Relaxed structures from a DFT study of the gas-phase oxidative addition Rh(acac)(cod) + SiH4 → RhH(SiH3)(acac)(cod); acac: acetylacetonate, cod: 1,5-cyclooctadiene

They can include metastable forms and fragments. Learned potentials proposed many of the starting structures.

A free molecule (13 C, 23 H, 2 O, 1 Rh and 1 Si atoms, singlet), relaxed in ωB97X-D3(BJ):
40
pbc="F F F"
Rh -0.787 0.036 -0.01
C 2.675 2.749 -0.588
H 2.243 3.647 -0.118
H 3.352 2.289 0.148
H 3.245 3.048 -1.478
C 1.552 1.786 -0.905
O 0.954 1.31 0.1
C 1.265 1.506 -2.259
H 1.891 1.993 -3.007
C 0.231 0.686 -2.739
C 0.065 0.519 -4.233
H 0.857 1.021 -4.805
H -0.913 0.932 -4.527
H 0.054 -0.553 -4.479
O -0.624 0.044 -2.051
C -1.751 -0.508 1.846
H -2.648 0.11 1.951
C -0.526 0.11 2.107
H -0.558 1.179 2.336
C 0.725 -0.619 2.593
H 0.413 -1.416 3.285
H 1.309 0.087 3.201
C 1.663 -1.19 1.506
H 2.269 -2.005 1.943
H 2.369 -0.405 1.207
C 0.981 -1.684 0.249
H 1.503 -1.488 -0.695
C -0.165 -2.408 0.201
H -0.521 -2.743 -0.779
C -0.9 -2.917 1.424
H -0.17 -3.098 2.226
H -1.335 -3.9 1.188
C -2.028 -1.997 1.93
H -2.942 -2.195 1.349
H -2.269 -2.253 2.979
H -2.127 -0.652 -0.29
Si -2.109 1.888 -0.174
H -3.462 1.66 -0.76
H -2.343 2.526 1.161
H -1.435 2.907 -1.032
